Relaxed surfaces of Ru8PdZn7Sb8 (Fm-3m)

Miller indices refer to the conventional cell with roughly a = 11.9 Å. A slab's termination, or an adsorbate's site, needn't be the most stable one. Unless it was free, the lattice is the bulk crystal's, which may come from another functional.

A (110) slab (2 Pd, 16 Ru, 16 Sb and 14 Zn atoms), relaxed in RPBE with the first 24 atoms held:
48
Lattice="8.6089 0 0 0 12.1748 0 0 0 21.01" pbc="T T F"
Zn 0 0 9.496
Zn 4.304 0 9.496
Ru 2.143 1.515 9.496
Ru 6.466 1.515 9.496
Sb 4.304 3.044 9.496
Sb 0 3.232 9.496
Pd 0 6.087 9.496
Zn 4.304 6.087 9.496
Sb 0 8.943 9.496
Sb 4.304 9.131 9.496
Ru 2.143 10.66 9.496
Ru 6.466 10.66 9.496
Sb 2.019 6.087 11.514
Sb 6.59 6.087 11.514
Ru 0 1.515 11.638
Zn 2.152 3.044 11.648
Zn 6.457 3.044 11.648
Zn 2.152 9.131 11.648
Zn 6.457 9.131 11.648
Ru 0 10.66 11.638
Ru 4.304 4.572 11.657
Ru 4.304 7.603 11.657
Sb 2.286 0 11.781
Sb 6.323 0 11.781
Sb 2.142 0 7.18
Sb 6.467 0 7.18
Zn 2.128 3.13 7.251
Zn 6.481 3.13 7.251
Zn 2.128 9.045 7.251
Zn 6.481 9.045 7.251
Ru 4.304 4.621 7.419
Ru 4.304 7.554 7.419
Ru 0 1.576 7.457
Sb 2.104 6.087 7.45
Sb 6.505 6.087 7.45
Ru 0 10.599 7.457
Pd 4.304 0 13.485
Ru 2.186 4.639 13.699
Ru 6.423 4.639 13.699
Ru 2.186 7.536 13.699
Ru 6.423 7.536 13.699
Zn 0 0 13.761
Sb 4.304 2.898 13.766
Sb 0 3.173 13.802
Sb 0 9.002 13.802
Sb 4.304 9.277 13.766
Zn 0 6.087 14.183
Zn 4.304 6.087 14.182

A (110) slab (2 Pd, 16 Ru, 16 Sb and 14 Zn atoms), relaxed in RPBE with the first 24 atoms held:
48
Lattice="8.6089 0 0 0 12.1748 0 0 0 21.01" pbc="T T F"
Sb 2.142 0 5.93
Sb 6.467 0 5.93
Zn 2.128 3.13 6.001
Zn 6.481 3.13 6.001
Zn 2.128 9.045 6.001
Zn 6.481 9.045 6.001
Ru 0 1.576 6.207
Ru 4.304 4.621 6.169
Sb 2.104 6.087 6.2
Sb 6.505 6.087 6.2
Ru 4.304 7.554 6.169
Ru 0 10.599 6.207
Zn 0 0 8.246
Zn 4.304 0 8.246
Ru 2.143 1.515 8.246
Ru 6.466 1.515 8.246
Sb 4.304 3.044 8.246
Sb 0 3.232 8.246
Pd 0 6.087 8.246
Zn 4.304 6.087 8.246
Sb 0 8.943 8.246
Sb 4.304 9.131 8.246
Ru 2.143 10.66 8.246
Ru 6.466 10.66 8.246
Sb 2.031 6.087 10.179
Sb 6.578 6.087 10.179
Ru 0 1.544 10.424
Zn 2.196 3 10.431
Zn 6.413 3 10.431
Ru 4.304 4.584 10.422
Ru 4.304 7.591 10.422
Zn 2.196 9.174 10.431
Zn 6.413 9.174 10.431
Ru 0 10.631 10.424
Sb 2.285 0 10.474
Sb 6.324 0 10.474
Pd 4.304 0 12.188
Ru 2.184 4.675 12.412
Ru 6.425 4.675 12.412
Ru 2.184 7.5 12.412
Ru 6.425 7.5 12.412
Zn 0 0 12.498
Sb 4.304 2.927 12.551
Sb 0 3.216 12.552
Sb 0 8.959 12.552
Sb 4.304 9.248 12.551
Zn 0 6.087 12.895
Zn 4.304 6.087 12.956

A (110) slab (2 Pd, 16 Ru, 16 Sb and 14 Zn atoms), relaxed in RPBE with the first 24 atoms held:
48
Lattice="8.6089 0 0 0 12.1748 0 0 0 21.01" pbc="T T F"
Zn 0 6.087 5.577
Zn 4.304 6.087 5.578
Zn 0 0 5.999
Sb 4.304 2.898 5.994
Sb 0 3.173 5.958
Sb 0 9.002 5.958
Sb 4.304 9.277 5.994
Ru 2.186 4.639 6.061
Ru 6.423 4.639 6.061
Ru 2.186 7.536 6.061
Ru 6.423 7.536 6.061
Pd 4.304 0 6.275
Sb 2.286 0 7.979
Sb 6.323 0 7.979
Ru 0 1.515 8.122
Zn 2.152 3.044 8.112
Zn 6.457 3.044 8.112
Ru 4.304 4.572 8.103
Ru 4.304 7.603 8.103
Zn 2.152 9.131 8.112
Zn 6.457 9.131 8.112
Ru 0 10.66 8.122
Sb 2.019 6.087 8.246
Sb 6.59 6.087 8.246
Sb 4.304 3.044 10.24
Zn 4.304 6.087 10.209
Sb 4.304 9.131 10.24
Zn 0 0 10.262
Ru 2.149 1.512 10.254
Ru 6.46 1.512 10.254
Sb 0 3.269 10.274
Pd 0 6.087 10.269
Sb 0 8.906 10.274
Ru 2.149 10.662 10.254
Ru 6.46 10.662 10.254
Zn 4.304 0 10.439
Ru 0 1.587 12.29
Ru 4.304 4.626 12.309
Sb 2.107 6.087 12.29
Sb 6.501 6.087 12.29
Ru 4.304 7.549 12.309
Ru 0 10.588 12.29
Zn 2.141 3.127 12.497
Zn 6.468 3.127 12.497
Zn 2.141 9.048 12.497
Zn 6.468 9.048 12.497
Sb 2.129 0 12.586
Sb 6.48 0 12.586

A (110) slab with H added as an adsorbate (1 H, 2 Pd, 16 Ru, 16 Sb and 14 Zn atoms), relaxed in RPBE with the first 24 atoms held:
49
Lattice="8.6089 0 0 0 12.1748 0 0 0 21.01" pbc="T T F"
Zn 0 6.087 5.577
Zn 4.304 6.087 5.578
Zn 0 0 5.999
Sb 4.304 2.898 5.994
Sb 0 3.173 5.958
Sb 0 9.002 5.958
Sb 4.304 9.277 5.994
Ru 2.186 4.639 6.061
Ru 6.423 4.639 6.061
Ru 2.186 7.536 6.061
Ru 6.423 7.536 6.061
Pd 4.304 0 6.275
Sb 2.286 0 7.979
Sb 6.323 0 7.979
Ru 0 1.515 8.122
Zn 2.152 3.044 8.112
Zn 6.457 3.044 8.112
Ru 4.304 4.572 8.103
Ru 4.304 7.603 8.103
Zn 2.152 9.131 8.112
Zn 6.457 9.131 8.112
Ru 0 10.66 8.122
Sb 2.019 6.087 8.246
Sb 6.59 6.087 8.246
Ru 2.148 1.507 10.239
Ru 6.464 1.506 10.24
Zn 4.302 6.073 10.214
Sb 4.305 9.127 10.231
Zn 0.001 0.002 10.256
Sb 4.306 3.057 10.261
Sb 0 3.279 10.276
Pd 0.001 6.092 10.281
Sb 0.001 8.91 10.269
Ru 2.154 10.662 10.258
Ru 6.456 10.661 10.258
Zn 4.306 0.012 10.434
Ru 0 1.594 12.274
Sb 2.105 6.1 12.312
Sb 6.507 6.101 12.306
Ru 4.306 7.53 12.293
Ru 0.001 10.603 12.278
Ru 4.309 4.602 12.418
Zn 2.177 3.1 12.501
Zn 6.434 3.095 12.502
Zn 2.127 9.042 12.482
Zn 6.485 9.042 12.483
Sb 2.139 0.015 12.582
Sb 6.471 0.014 12.583
H 4.322 3.138 13.22

A (110) slab with H added as an adsorbate (1 H, 2 Pd, 16 Ru, 16 Sb and 14 Zn atoms), relaxed in RPBE with the first 24 atoms held:
49
Lattice="8.6089 0 0 0 12.1748 0 0 0 21.01" pbc="T T F"
Sb 2.142 0 5.93
Sb 6.467 0 5.93
Zn 2.128 3.13 6.001
Zn 6.481 3.13 6.001
Zn 2.128 9.045 6.001
Zn 6.481 9.045 6.001
Ru 0 1.576 6.207
Ru 4.304 4.621 6.169
Sb 2.104 6.087 6.2
Sb 6.505 6.087 6.2
Ru 4.304 7.554 6.169
Ru 0 10.599 6.207
Zn 0 0 8.246
Zn 4.304 0 8.246
Ru 2.143 1.515 8.246
Ru 6.466 1.515 8.246
Sb 4.304 3.044 8.246
Sb 0 3.232 8.246
Pd 0 6.087 8.246
Zn 4.304 6.087 8.246
Sb 0 8.943 8.246
Sb 4.304 9.131 8.246
Ru 2.143 10.66 8.246
Ru 6.466 10.66 8.246
Sb 2.04 6.087 10.23
Sb 6.575 6.087 10.189
Ru 8.607 1.543 10.414
Zn 2.183 3.008 10.436
Zn 6.421 3.007 10.411
Ru 4.294 4.58 10.424
Ru 4.294 7.594 10.424
Zn 2.184 9.167 10.436
Zn 6.42 9.168 10.411
Ru 8.607 10.632 10.415
Sb 2.278 0 10.475
Sb 6.323 0 10.473
Pd 4.301 12.173 12.188
Ru 6.436 4.64 12.398
Ru 6.437 7.534 12.398
Zn 8.608 0 12.498
Sb 4.319 2.9 12.539
Ru 2.216 4.652 12.477
Ru 2.215 7.523 12.476
Sb 4.319 9.274 12.54
Sb 0.013 3.191 12.57
Sb 0.013 8.983 12.57
Zn 4.347 6.087 12.92
Zn 8.534 6.087 12.918
H 1.713 6.087 13.517
